Relaxed structures from a DFT study of interstitial Pt at the extrinsic stacking fault on (111) in Ge (Fd-3m)

They can include metastable forms, forms that only their symmetry keeps from distorting, and reference structures, such as a clean host or a free molecule. Many lattices were held, and may come from another functional. Learned potentials proposed many of the starting structures, and made any amorphous part.

A periodic cell with the fault and a point defect at one site (168 Ge and 1 Pt atoms), relaxed in r2SCAN:
169
Lattice="12.0491 -6.9566 0 0 13.9131 0 0 0 22.9983" pbc="T T T"
Ge 6.022 -3.475 2.433
Ge 10.039 -3.475 2.433
Ge 0 0.002 2.434
Ge 4.022 0.008 2.427
Ge 8.035 -0.001 2.434
Ge 2.008 3.482 2.433
Ge 6.026 3.482 2.433
Ge 10.039 3.482 2.436
Ge -0.001 6.959 2.434
Ge 4.013 6.956 2.434
Ge 8.026 6.965 2.426
Ge 2.008 10.439 2.436
Ge 8.029 -4.631 3.248
Ge 2.018 -1.151 3.242
Ge 6.025 -1.155 3.249
Ge 0 2.323 3.245
Ge 4.02 2.326 3.248
Ge 8.033 2.317 3.247
Ge 6.024 5.802 3.249
Ge 10.032 5.806 3.242
Ge 4.016 9.274 3.247
Ge 10.044 -1.158 3.254
Ge 2.005 5.799 3.254
Ge 0 9.278 3.251
Ge 8.026 -4.625 5.703
Ge 6.024 -1.156 5.706
Ge 10.046 -1.156 5.712
Ge 2.029 -1.138 5.697
Ge -0.001 2.329 5.699
Ge 4.021 2.332 5.703
Ge 8.03 2.314 5.702
Ge 2.002 5.801 5.712
Ge 6.023 5.801 5.706
Ge 10.018 5.819 5.697
Ge -0.001 9.279 5.71
Ge 4.017 9.27 5.703
Ge 10.036 -5.775 6.518
Ge 8.034 -2.308 6.531
Ge 2.013 1.182 6.518
Ge 6.021 1.162 6.532
Ge 10.039 1.163 6.534
Ge 0 4.638 6.545
Ge 4.015 4.649 6.531
Ge 8.025 4.629 6.522
Ge 2.009 8.119 6.534
Ge 6.027 8.119 6.532
Ge 0 11.629 6.453
Ge 4.024 11.586 6.524
Ge 0.001 11.506 8.894
Ge 8.033 -2.312 9.01
Ge 6.016 1.144 9.014
Ge 10.045 1.122 9.013
Ge 2.038 1.163 8.994
Ge 0 4.59 9.028
Ge 4.016 4.645 9.011
Ge 7.979 4.561 9.001
Ge 2.003 8.078 9.013
Ge 6.033 8.101 9.014
Ge 10.01 8.119 8.993
Ge 4.069 11.518 9.003
Ge 8.021 -4.621 9.827
Ge 2.133 -1.157 9.773
Ge 6.027 -1.169 9.84
Ge 10.047 -1.187 9.84
Ge 4.025 2.335 9.827
Ge 2 5.768 9.84
Ge 6.02 5.787 9.84
Ge 9.913 5.799 9.769
Ge -0.001 9.24 9.816
Ge 12.048 -4.698 9.853
Ge 8.035 2.264 9.852
Ge 4.012 9.221 9.852
Pt 12.044 5.786 11.061
Ge 8.036 -4.582 12.282
Ge 6.028 -1.148 12.294
Ge 10.049 -1.131 12.294
Ge 8.022 2.304 12.307
Ge 0.001 2.351 12.317
Ge 4.013 2.374 12.282
Ge 2.001 5.826 12.294
Ge 6.022 5.809 12.295
Ge 0 9.337 12.28
Ge 4.027 9.261 12.308
Ge 2.13 -1.159 12.367
Ge 9.914 5.795 12.363
Ge 6.016 -3.462 13.12
Ge 10.046 -3.441 13.122
Ge 8.033 -0.007 13.124
Ge 4.068 0.076 13.133
Ge 2.002 3.516 13.121
Ge 6.032 3.495 13.12
Ge 10.009 3.475 13.141
Ge 0 7.005 13.106
Ge 4.015 6.951 13.124
Ge 7.98 7.034 13.133
Ge 2.038 10.433 13.142
Ge 0.002 0.084 13.234
Ge 10.038 -3.479 15.601
Ge 4.023 0.011 15.611
Ge 8.032 -0.009 15.603
Ge 12.048 0.002 15.59
Ge 2.008 3.476 15.6
Ge 6.026 3.478 15.602
Ge 10.034 3.457 15.617
Ge 4.014 6.948 15.603
Ge 8.023 6.968 15.612
Ge 2.012 10.415 15.617
Ge 6.02 10.434 15.602
Ge 12.047 6.924 15.678
Ge 8.031 -4.63 16.432
Ge 6.025 -1.161 16.428
Ge 10.046 -1.161 16.422
Ge -0.001 2.317 16.424
Ge 4.017 2.326 16.432
Ge 8.026 2.307 16.431
Ge 2.002 5.795 16.422
Ge 6.023 5.795 16.428
Ge 10.019 5.777 16.436
Ge -0.001 9.267 16.436
Ge 4.021 9.264 16.432
Ge 2.028 12.735 16.436
Ge 8.031 -4.634 18.888
Ge 12.048 -4.639 18.883
Ge 6.023 -1.162 18.885
Ge 10.042 -1.159 18.88
Ge 4.015 2.323 18.887
Ge 8.028 2.314 18.886
Ge 12.048 2.317 18.89
Ge 2.004 5.797 18.88
Ge 6.023 5.795 18.885
Ge 10.03 5.791 18.891
Ge 4.018 9.271 18.887
Ge 2.016 12.748 18.891
Ge 8.034 -2.316 19.701
Ge 2.008 1.158 19.698
Ge 6.022 1.158 19.702
Ge 10.039 1.158 19.702
Ge -0.001 4.637 19.7
Ge 4.013 4.641 19.701
Ge 8.026 4.632 19.707
Ge 2.008 8.115 19.702
Ge 6.025 8.114 19.702
Ge 10.039 8.114 19.699
Ge -0.001 11.595 19.7
Ge 4.021 11.589 19.708
Ge 10.04 -5.796 22.156
Ge 4.017 -2.319 22.162
Ge 8.032 -2.317 22.157
Ge 12.048 -2.318 22.157
Ge 2.007 1.161 22.156
Ge 6.025 1.161 22.157
Ge 10.039 1.16 22.158
Ge 4.014 4.64 22.157
Ge 8.03 4.637 22.162
Ge 2.007 8.116 22.159
Ge 6.022 8.117 22.157
Ge -0.001 11.595 22.157
Ge 6.025 -3.477 22.976
Ge 10.04 -3.476 22.974
Ge 0 0.001 22.975
Ge 4.018 0.003 22.97
Ge 8.033 0 22.976
Ge 2.008 3.48 22.974
Ge 6.022 3.48 22.975
Ge 10.041 3.479 22.976
Ge -0.001 6.958 22.975
Ge 4.015 6.957 22.976
Ge 8.03 6.96 22.97
Ge 2.007 10.436 22.976

A periodic cell with the fault and a point defect at one site (168 Ge and 1 Pt atoms), relaxed in r2SCAN:
169
Lattice="12.0491 -6.9566 0 0 13.9131 0 0 0 22.9983" pbc="T T T"
Ge 6.024 -3.478 2.433
Ge 10.032 -3.472 2.423
Ge 0.001 0.001 2.434
Ge 4.017 0 2.433
Ge 8.032 -0.001 2.433
Ge 2.009 3.478 2.433
Ge 6.024 3.478 2.433
Ge 10.05 3.484 2.423
Ge 4.017 6.947 2.423
Ge 0 6.958 2.427
Ge 8.033 6.957 2.427
Ge 2.008 10.437 2.433
Ge 12.039 -4.63 3.231
Ge 10.044 -1.155 3.248
Ge 8.044 2.325 3.23
Ge 2.005 5.798 3.247
Ge 6.03 5.798 3.247
Ge 10.04 5.801 3.248
Ge 0.002 9.274 3.248
Ge 4.016 9.264 3.232
Ge 8.032 9.273 3.248
Ge 2.011 -1.157 3.256
Ge 6.023 -1.159 3.255
Ge 4.017 2.318 3.255
Ge 12.029 -4.626 5.681
Ge 2.017 -1.153 5.715
Ge 6.014 -1.154 5.714
Ge 10.046 -1.153 5.706
Ge 4.016 2.307 5.714
Ge 8.052 2.331 5.68
Ge 1.999 5.8 5.705
Ge 6.031 5.8 5.705
Ge 10.034 5.804 5.706
Ge 0.001 9.268 5.706
Ge 4.015 9.255 5.682
Ge 8.03 9.267 5.706
Ge 10.042 -5.793 6.535
Ge 8.033 -2.319 6.496
Ge 12.047 -2.321 6.535
Ge 1.978 1.179 6.511
Ge 6.056 1.177 6.51
Ge 10.04 1.164 6.535
Ge 4.016 4.639 6.495
Ge 8.035 4.636 6.534
Ge 2.011 8.116 6.535
Ge 6.02 8.117 6.534
Ge -0.001 11.595 6.497
Ge 4.016 11.561 6.514
Ge 8.088 -2.345 8.964
Ge 1.883 1.237 8.967
Ge 6.147 1.226 8.965
Ge 10.047 1.16 9.019
Ge -0.001 4.64 9.019
Ge 8.034 4.644 9.018
Ge 12.003 4.611 8.965
Ge 4.021 4.701 8.962
Ge 1.997 8.108 9.019
Ge 6.026 8.117 9.018
Ge 10.027 8.111 9.02
Ge 4.02 11.453 8.971
Pt 4.019 0.011 9.379
Ge 10.048 -1.153 9.837
Ge 2.003 5.794 9.836
Ge 6.033 5.803 9.836
Ge 10.036 5.798 9.837
Ge -0.001 9.271 9.837
Ge 8.027 9.274 9.837
Ge 11.987 -4.611 9.891
Ge 6.133 -1.236 9.864
Ge 8.082 2.348 9.891
Ge 4.007 2.456 9.866
Ge 4.008 9.209 9.891
Ge 1.901 12.69 9.866
Ge 8.034 -4.636 12.295
Ge 6.05 -1.174 12.308
Ge 10.044 -1.159 12.295
Ge 0.001 2.319 12.335
Ge 8.032 2.319 12.336
Ge 12.048 2.32 12.295
Ge 4.016 2.351 12.309
Ge 2.009 5.799 12.294
Ge 6.025 5.801 12.294
Ge 10.04 5.797 12.295
Ge 4.016 9.277 12.335
Ge 1.984 12.741 12.31
Ge 6.033 -3.484 13.141
Ge 10.035 -3.475 13.128
Ge 4.017 0.002 13.069
Ge 8.042 -0.006 13.139
Ge 2.007 3.49 13.14
Ge 6.025 3.491 13.14
Ge 10.045 3.482 13.129
Ge 0 6.958 13.115
Ge 4.016 6.951 13.128
Ge 8.033 6.958 13.115
Ge 12.039 6.951 13.14
Ge 1.998 10.43 13.14
Ge 12.044 -6.955 15.615
Ge 10.037 -3.475 15.608
Ge 4.017 0.001 15.563
Ge 8.038 0.001 15.614
Ge 2.003 3.483 15.615
Ge 6.028 3.483 15.614
Ge 10.044 3.481 15.608
Ge 0.001 6.958 15.597
Ge 4.017 6.952 15.607
Ge 8.033 6.958 15.598
Ge 2.006 10.43 15.615
Ge 6.026 10.43 15.615
Ge 8.035 -4.64 16.43
Ge 12.046 -4.635 16.43
Ge 2.015 -1.155 16.415
Ge 6.02 -1.155 16.415
Ge 10.046 -1.157 16.429
Ge 4.017 2.314 16.414
Ge 8.037 2.322 16.429
Ge 2.007 5.801 16.429
Ge 6.028 5.801 16.429
Ge 10.038 5.799 16.43
Ge -0.001 9.273 16.43
Ge 4.017 9.272 16.429
Ge 8.034 -4.639 18.885
Ge 2.013 -1.157 18.873
Ge 6.022 -1.157 18.873
Ge 10.044 -1.159 18.885
Ge 0 2.319 18.885
Ge 4.017 2.315 18.873
Ge 8.034 2.32 18.885
Ge 2.007 5.8 18.884
Ge 6.026 5.799 18.885
Ge 10.04 5.798 18.885
Ge -0.001 9.274 18.885
Ge 4.017 9.275 18.885
Ge 10.043 -5.797 19.702
Ge 4.018 -2.317 19.697
Ge 8.031 -2.316 19.691
Ge 2.01 1.16 19.697
Ge 6.025 1.16 19.697
Ge 10.041 1.16 19.701
Ge 0.002 4.638 19.701
Ge 4.017 4.635 19.69
Ge 8.033 4.638 19.701
Ge 2.009 8.117 19.701
Ge 6.026 8.118 19.701
Ge 0.005 11.597 19.691
Ge 8.03 -2.317 22.148
Ge 4.017 4.634 22.148
Ge 0.004 11.597 22.148
Ge 10.043 -5.797 22.158
Ge 4.017 -2.318 22.155
Ge 2.01 1.16 22.155
Ge 6.025 1.159 22.155
Ge 10.04 1.16 22.157
Ge 0.001 4.638 22.157
Ge 8.033 4.638 22.157
Ge 2.009 8.117 22.157
Ge 6.025 8.117 22.157
Ge 6.026 -3.476 22.973
Ge 10.037 -3.474 22.966
Ge 0.003 0 22.974
Ge 4.018 0.001 22.974
Ge 8.033 0 22.973
Ge 2.011 3.479 22.973
Ge 6.025 3.478 22.973
Ge 10.047 3.482 22.966
Ge 0.001 6.958 22.97
Ge 4.017 6.952 22.966
Ge 8.034 6.957 22.97
Ge 2.009 10.437 22.974

A periodic cell with the fault and a point defect at one site (168 Ge and 1 Pt atoms), relaxed in r2SCAN:
169
Lattice="12.0491 -6.9566 0 0 13.9131 0 0 0 22.9983" pbc="T T T"
Ge 0 0 0.006
Ge 6.018 -3.475 2.424
Ge 10.041 -3.467 2.413
Ge 4.025 -0.008 2.413
Ge 8.033 0 2.437
Ge 2.006 3.49 2.413
Ge 6.029 3.481 2.424
Ge 10.03 3.473 2.412
Ge 0 6.95 2.424
Ge 8.023 6.949 2.412
Ge 4.016 6.957 2.437
Ge 2.018 10.429 2.413
Ge 0 0 2.48
Ge 8.033 -4.639 3.212
Ge 2.033 -1.174 3.241
Ge 0 2.348 3.24
Ge 4.015 2.318 3.212
Ge 10.017 5.783 3.238
Ge -0.001 9.276 3.212
Ge 6.027 -1.16 3.256
Ge 10.042 -1.158 3.255
Ge 8.031 2.318 3.255
Ge 2.009 5.8 3.256
Ge 6.023 5.796 3.255
Ge 4.018 9.275 3.255
Ge 12.043 -4.505 5.687
Ge 6.033 -1.155 5.718
Ge 10.037 -1.163 5.717
Ge 4.068 2.348 5.661
Ge 8.032 2.315 5.717
Ge 12.043 2.252 5.661
Ge 9.932 5.733 5.686
Ge 2.017 5.802 5.718
Ge 6.021 5.799 5.717
Ge 4.011 9.273 5.717
Ge 7.971 9.303 5.661
Ge 2.119 12.682 5.688
Pt -0.001 0.004 6.192
Ge 8.034 -2.317 6.535
Ge 6.031 1.158 6.535
Ge 10.031 1.151 6.534
Ge 4.019 4.644 6.536
Ge 2.011 8.116 6.535
Ge 6.012 8.111 6.535
Ge 9.917 -5.719 6.584
Ge 4.071 -2.345 6.59
Ge 2.13 1.228 6.586
Ge 7.987 4.611 6.59
Ge 0.005 4.699 6.591
Ge 0.006 11.45 6.583
Ge 10.011 -5.779 9.04
Ge 8.031 -2.322 9.019
Ge 2.039 1.177 9.043
Ge 6.024 1.163 9.019
Ge 10.045 1.158 9.019
Ge 4.02 4.635 9.02
Ge 2.005 8.115 9.019
Ge 6.025 8.12 9.019
Ge 0.001 11.56 9.04
Ge 4.018 -2.319 9.058
Ge 0 4.638 9.058
Ge 8.033 4.638 9.058
Ge 1.998 -1.154 9.839
Ge 6.03 -1.155 9.848
Ge 10.032 -1.158 9.848
Ge 0 2.307 9.839
Ge 8.035 2.311 9.848
Ge 2.015 5.799 9.848
Ge 6.019 5.803 9.848
Ge 10.051 5.803 9.838
Ge 4.014 9.267 9.848
Ge 8.014 -4.628 9.871
Ge 4.035 2.329 9.871
Ge -0.001 9.254 9.87
Ge 8.023 -4.631 12.316
Ge 2.007 -1.158 12.294
Ge 6.028 -1.156 12.302
Ge 10.038 -1.159 12.302
Ge 0.001 2.317 12.294
Ge 4.028 2.325 12.316
Ge 8.035 2.316 12.302
Ge 2.013 5.798 12.302
Ge 6.024 5.801 12.302
Ge 10.044 5.799 12.293
Ge 0.001 9.263 12.316
Ge 4.016 9.273 12.302
Ge 6.016 -3.473 13.129
Ge 10.04 -3.48 13.119
Ge 0 0 13.119
Ge 4.016 0 13.119
Ge 8.033 0 13.126
Ge 2.009 3.477 13.119
Ge 6.033 3.483 13.129
Ge 10.042 3.479 13.118
Ge 0 6.947 13.129
Ge 4.017 6.957 13.126
Ge 8.034 6.957 13.119
Ge 2.007 10.435 13.119
Ge 6.021 -3.477 15.606
Ge 10.041 -3.48 15.598
Ge -0.001 0 15.596
Ge 4.015 0 15.598
Ge 8.032 0 15.602
Ge 2.007 3.477 15.598
Ge 6.027 3.48 15.605
Ge 10.041 3.479 15.598
Ge -0.001 6.953 15.605
Ge 4.016 6.956 15.602
Ge 8.033 6.956 15.598
Ge 2.007 10.435 15.598
Ge 8.033 -4.638 16.421
Ge 2.007 -1.159 16.419
Ge 6.023 -1.157 16.42
Ge 10.04 -1.162 16.42
Ge 0 2.318 16.419
Ge 4.016 2.319 16.421
Ge 8.035 2.319 16.42
Ge 2.01 5.795 16.42
Ge 6.026 5.8 16.42
Ge 10.042 5.798 16.419
Ge 0 9.275 16.421
Ge 4.014 9.276 16.42
Ge 8.033 -4.639 18.879
Ge 2.005 -1.159 18.876
Ge 6.022 -1.158 18.875
Ge 10.039 -1.162 18.874
Ge -0.001 2.316 18.876
Ge 4.015 2.318 18.879
Ge 8.034 2.319 18.875
Ge 12.048 2.32 18.879
Ge 2.008 5.795 18.875
Ge 6.025 5.799 18.875
Ge 10.042 5.798 18.876
Ge 4.013 9.275 18.875
Ge 10.043 -5.798 19.698
Ge 4.015 -2.318 19.688
Ge 8.029 -2.317 19.69
Ge 2.006 1.158 19.699
Ge 6.027 1.161 19.691
Ge 10.041 1.156 19.69
Ge -0.001 4.636 19.688
Ge 4.019 4.639 19.691
Ge 8.033 4.638 19.688
Ge 2.007 8.112 19.691
Ge 6.021 8.118 19.691
Ge 0 11.597 19.698
Ge 8.027 -2.316 22.146
Ge 12.048 -2.322 22.143
Ge 6.029 1.162 22.147
Ge 10.04 1.154 22.146
Ge 4.02 4.64 22.147
Ge 8.034 4.638 22.143
Ge 2.007 8.11 22.147
Ge 6.019 8.119 22.147
Ge 4.013 11.595 22.143
Ge 10.045 -5.8 22.158
Ge 2.003 1.157 22.158
Ge -0.001 11.6 22.158
Ge 6.019 -3.475 22.964
Ge 10.036 -3.475 22.958
Ge 4.021 0.001 22.958
Ge 8.033 0 22.973
Ge 2.012 3.482 22.958
Ge 6.029 3.481 22.965
Ge 10.039 3.473 22.957
Ge 0 6.95 22.964
Ge 4.016 6.957 22.973
Ge 8.027 6.958 22.957
Ge 2.008 10.429 22.957

A periodic cell with the fault and a point defect at one site (168 Ge and 1 Pt atoms), relaxed in r2SCAN:
169
Lattice="12.0491 -6.9566 0 0 13.9131 0 0 0 22.9983" pbc="T T T"
Ge 11.929 -6.878 0.01
Ge 6.081 -3.504 0.037
Ge 4.133 0.068 0.012
Ge 2.012 3.544 0.037
Ge 9.99 3.452 0.037
Ge 2.012 10.297 0.01
Ge 10.038 -3.477 2.438
Ge 8.033 0.004 2.439
Ge 6.026 3.48 2.439
Ge 0 6.957 2.438
Ge 4.014 6.958 2.438
Ge 8.03 6.961 2.438
Ge 12.019 -6.937 2.457
Ge 6.024 -3.476 2.485
Ge 4.044 0.018 2.459
Ge 2.008 3.481 2.486
Ge 10.04 3.481 2.485
Ge 2.008 10.403 2.457
Ge 2.007 -1.157 3.208
Ge 8.038 -4.639 3.272
Ge 12.038 -4.628 3.284
Ge 6.036 -1.151 3.285
Ge 10.04 -1.157 3.255
Ge 4.027 2.328 3.284
Ge 8.026 2.318 3.272
Ge 2.007 5.807 3.272
Ge 6.023 5.8 3.255
Ge 10.029 5.806 3.283
Ge -0.001 9.265 3.283
Ge 4.017 9.266 3.284
Ge 8.037 -4.639 5.729
Ge 12.046 -4.629 5.736
Ge 2.006 -1.158 5.684
Ge 6.029 -1.159 5.736
Ge 10.039 -1.158 5.717
Ge 4.016 2.327 5.736
Ge 8.026 2.318 5.728
Ge 12.043 2.317 5.735
Ge 2.007 5.806 5.729
Ge 6.022 5.799 5.717
Ge 10.033 5.797 5.735
Ge 4.02 9.274 5.736
Ge 4.01 -2.313 6.536
Ge 8.037 -2.319 6.548
Ge 12.048 -2.31 6.548
Ge 2.007 1.156 6.536
Ge 10.035 1.159 6.548
Ge 4.015 4.646 6.548
Ge 8.026 4.638 6.548
Ge 6.029 8.115 6.548
Ge 0.003 11.6 6.536
Ge 10.042 -5.796 6.552
Ge 6.022 1.161 6.552
Ge 2.007 8.121 6.552
Ge 10.04 -5.795 9.027
Ge 4.013 -2.315 9.017
Ge 8.033 -2.317 9.025
Ge 12.047 -2.314 9.025
Ge 2.007 1.159 9.017
Ge 6.023 1.162 9.027
Ge 10.038 1.161 9.025
Ge 4.015 4.642 9.025
Ge 8.029 4.639 9.025
Ge 2.007 8.119 9.027
Ge 6.025 8.117 9.025
Ge 0.001 11.598 9.017
Ge 8.031 -4.636 9.843
Ge 2.006 -1.157 9.842
Ge 6.021 -1.158 9.841
Ge 10.039 -1.157 9.843
Ge -0.001 2.32 9.841
Ge 4.013 2.32 9.841
Ge 8.03 2.321 9.843
Ge 12.047 2.323 9.841
Ge 2.006 5.8 9.843
Ge 6.022 5.799 9.843
Ge 10.04 5.798 9.841
Ge 4.014 9.279 9.841
Ge 8.031 -4.634 12.292
Ge 12.048 -4.636 12.294
Ge 2.007 -1.156 12.293
Ge 6.022 -1.155 12.294
Ge 10.04 -1.156 12.292
Ge 4.015 2.321 12.294
Ge 8.032 2.323 12.292
Ge 2.007 5.8 12.292
Ge 6.023 5.8 12.292
Ge 10.041 5.801 12.294
Ge 0 9.279 12.294
Ge 4.014 9.279 12.294
Ge 6.022 -3.475 13.108
Ge 10.037 -3.474 13.11
Ge 0 0.001 13.118
Ge 4.012 0.002 13.118
Ge 8.033 0.004 13.11
Ge 12.047 0.001 13.11
Ge 2.006 3.481 13.108
Ge 6.024 3.483 13.111
Ge 10.039 3.481 13.108
Ge 4.015 6.957 13.11
Ge 8.029 6.96 13.11
Ge 2.006 10.441 13.118
Ge 6.02 -3.475 15.583
Ge 10.034 -3.472 15.587
Ge 0.003 0 15.599
Ge 4.01 0 15.599
Ge 8.036 0.005 15.587
Ge 12.047 -0.003 15.587
Ge 2.006 3.478 15.583
Ge 6.027 3.484 15.587
Ge 10.04 3.482 15.583
Ge 4.015 6.953 15.587
Ge 8.026 6.962 15.587
Ge 2.006 10.443 15.599
Ge 8.026 -4.631 16.406
Ge 12.043 -4.631 16.399
Ge 6.029 -1.155 16.4
Ge 10.04 -1.156 16.418
Ge 4.02 2.326 16.4
Ge 8.037 2.325 16.407
Ge 12.047 2.316 16.399
Ge 2.007 5.794 16.407
Ge 6.024 5.801 16.418
Ge 10.033 5.802 16.399
Ge 4.016 9.272 16.4
Ge 2.007 -1.156 16.45
Ge 8.024 -4.631 18.863
Ge 12.046 -4.623 18.851
Ge 2.007 -1.157 18.925
Ge 6.033 -1.163 18.852
Ge 10.039 -1.157 18.88
Ge 4.014 2.334 18.852
Ge 8.037 2.325 18.863
Ge 12.036 2.315 18.851
Ge 2.006 5.792 18.863
Ge 6.022 5.8 18.88
Ge 10.028 5.794 18.851
Ge 4.024 9.271 18.851
Ge 10.038 -5.794 19.649
Ge 6.023 1.162 19.65
Ge 2.006 8.118 19.649
Ge 4.043 -2.333 19.678
Ge 8.033 -2.318 19.697
Ge 2.006 1.195 19.678
Ge 10.037 1.163 19.697
Ge 0 4.641 19.697
Ge 4.014 4.643 19.697
Ge 8.03 4.639 19.696
Ge 12.02 4.625 19.676
Ge 6.024 8.119 19.697
Ge 6.074 1.192 22.098
Ge 2.002 1.301 22.125
Ge 11.932 4.573 22.122
Ge 2.002 8.053 22.098
Ge 9.981 8.147 22.098
Ge 4.133 11.522 22.125
Ge 8.04 -2.312 22.16
Ge 12.045 -2.318 22.16
Ge 10.038 1.157 22.16
Ge 4.023 4.646 22.161
Ge 8.027 4.642 22.16
Ge 6.02 8.116 22.16
Pt 2.006 -1.157 22.574
Ge 10.042 -3.473 22.973
Ge 8.036 0.001 22.973
Ge 12.039 -0.004 22.973
Ge 6.024 3.486 22.974
Ge 4.018 6.96 22.973
Ge 8.022 6.954 22.973

A periodic cell with the fault and a point defect at one site (168 Ge and 1 Pt atoms), relaxed in r2SCAN:
169
Lattice="12.0491 -6.9566 0 0 13.9131 0 0 0 22.9983" pbc="T T T"
Pt 2.011 0.009 1.198
Ge 8.037 -0.01 2.439
Ge 2.008 3.421 2.423
Ge 10.044 3.423 2.426
Ge 0.01 6.932 2.44
Ge 4.009 6.932 2.44
Ge 8.031 6.946 2.44
Ge 6.023 10.379 2.427
Ge 10.031 -3.461 2.454
Ge 4.137 0 2.518
Ge 6.035 3.495 2.454
Ge 11.931 6.958 2.515
Ge 2.009 10.409 2.464
Ge 2.01 5.751 3.249
Ge 12.02 -4.632 3.282
Ge 6.08 -1.237 3.274
Ge 10.045 -1.151 3.267
Ge 4.046 2.324 3.282
Ge 8.025 2.303 3.262
Ge 9.99 5.719 3.273
Ge 6.024 5.805 3.267
Ge 0.007 9.242 3.264
Ge 4.012 9.242 3.265
Ge 8.042 9.259 3.263
Ge 2.011 12.68 3.376
Ge 8.034 -4.636 5.722
Ge 12.037 -4.617 5.734
Ge 6.033 -1.17 5.731
Ge 10.043 -1.151 5.725
Ge 4.027 2.339 5.734
Ge 8.031 2.32 5.722
Ge 2.008 5.793 5.712
Ge 6.023 5.805 5.725
Ge 10.032 5.787 5.73
Ge 0.002 9.276 5.722
Ge 4.015 9.276 5.722
Ge 2.008 -1.127 5.798
Ge 6.027 1.157 6.543
Ge 10.041 1.166 6.546
Ge 2.009 8.112 6.539
Ge 6.026 8.122 6.546
Ge 10.039 8.113 6.543
Ge 4.023 -2.319 6.556
Ge 8.044 -2.319 6.554
Ge 2.008 1.202 6.558
Ge 8.023 4.637 6.553
Ge 12.044 4.637 6.556
Ge 0 4.653 6.555
Ge 4.018 4.652 6.555
Ge 8.038 -2.322 9.03
Ge 2.008 1.168 9.034
Ge 6.026 1.157 9.023
Ge 10.04 1.161 9.024
Ge 0.001 4.643 9.031
Ge 4.017 4.642 9.031
Ge 8.029 4.635 9.03
Ge 12.045 4.633 9.033
Ge 2.009 8.114 9.02
Ge 6.027 8.117 9.024
Ge 10.041 8.113 9.023
Ge 4.021 11.589 9.033
Ge 12.044 -4.635 9.847
Ge 2.008 -1.16 9.842
Ge 6.028 -1.161 9.848
Ge 10.041 -1.156 9.847
Ge 4.02 2.321 9.847
Ge 8.032 2.316 9.846
Ge 2.008 5.799 9.849
Ge 6.025 5.8 9.847
Ge 10.037 5.795 9.847
Ge 0 9.27 9.846
Ge 4.016 9.27 9.846
Ge 8.033 9.272 9.847
Ge 8.033 -4.638 12.298
Ge 2.01 -1.158 12.295
Ge 6.028 -1.157 12.299
Ge 10.042 -1.157 12.298
Ge -0.001 2.321 12.299
Ge 4.02 2.321 12.299
Ge 8.036 2.319 12.298
Ge 2.01 5.799 12.299
Ge 6.027 5.8 12.298
Ge 10.041 5.799 12.298
Ge 0.001 9.272 12.297
Ge 4.019 9.272 12.297
Ge 6.024 -3.477 13.115
Ge 10.038 -3.476 13.114
Ge 0 0.001 13.117
Ge 4.017 0 13.118
Ge 8.034 0.001 13.12
Ge 2.009 3.48 13.116
Ge 6.029 3.481 13.114
Ge 10.043 3.48 13.115
Ge 0.001 6.955 13.119
Ge 4.018 6.954 13.119
Ge 8.033 6.957 13.12
Ge 2.009 10.433 13.11
Ge 6.022 -3.475 15.594
Ge 10.036 -3.476 15.59
Ge 0.001 0.002 15.596
Ge 4.018 0.002 15.597
Ge 8.035 0.002 15.598
Ge 2.009 3.482 15.595
Ge 6.031 3.48 15.59
Ge 10.045 3.481 15.593
Ge 0 6.953 15.595
Ge 4.018 6.953 15.596
Ge 8.032 6.959 15.598
Ge 2.009 10.428 15.587
Ge 8.029 -4.634 16.413
Ge 12.046 -4.631 16.408
Ge 6.027 -1.156 16.419
Ge 10.041 -1.161 16.417
Ge 4.022 2.325 16.409
Ge 8.039 2.323 16.413
Ge 2.009 5.8 16.422
Ge 6.027 5.796 16.417
Ge 10.042 5.801 16.419
Ge 0.001 9.272 16.411
Ge 4.017 9.271 16.411
Ge 2.01 12.745 16.407
Ge 12.043 -4.635 18.863
Ge 6.028 -1.156 18.877
Ge 10.041 -1.165 18.874
Ge 4.023 2.322 18.864
Ge 8.042 2.321 18.868
Ge 2.009 5.802 18.882
Ge 6.026 5.791 18.874
Ge 10.039 5.801 18.877
Ge 0 9.263 18.865
Ge 4.017 9.263 18.865
Ge 8.024 9.277 18.868
Ge 2.009 12.711 18.861
Ge 2.009 1.128 19.613
Ge 10.035 -5.786 19.686
Ge 8.033 -2.32 19.695
Ge 6.033 1.17 19.686
Ge 10.043 1.152 19.69
Ge 0.003 4.639 19.695
Ge 4.016 4.639 19.695
Ge 8.035 4.637 19.695
Ge 12.039 4.619 19.683
Ge 2.009 8.121 19.705
Ge 6.024 8.109 19.691
Ge 4.029 11.575 19.683
Ge 2.007 1.241 22.033
Ge 9.987 -5.718 22.144
Ge 4.047 -2.325 22.136
Ge 6.078 1.239 22.144
Ge 10.043 1.152 22.149
Ge 12.02 4.632 22.137
Ge 6.023 8.108 22.15
Ge 8.025 -2.302 22.156
Ge 0.005 4.674 22.153
Ge 4.012 4.674 22.153
Ge 8.042 4.654 22.155
Ge 2.009 8.162 22.168
Ge 4.143 -0.003 22.906
Ge 11.924 6.954 22.907
Ge 10.044 -3.422 22.993
Ge 8.037 0.012 22.978
Ge 2.009 3.509 22.953
Ge 6.023 3.535 22.993
Ge 10.031 3.461 22.965
Ge 0.009 6.984 22.979
Ge 4.009 6.983 22.979
Ge 8.03 6.968 22.978
Ge 6.037 10.417 22.965
Ge 2.009 10.493 22.994
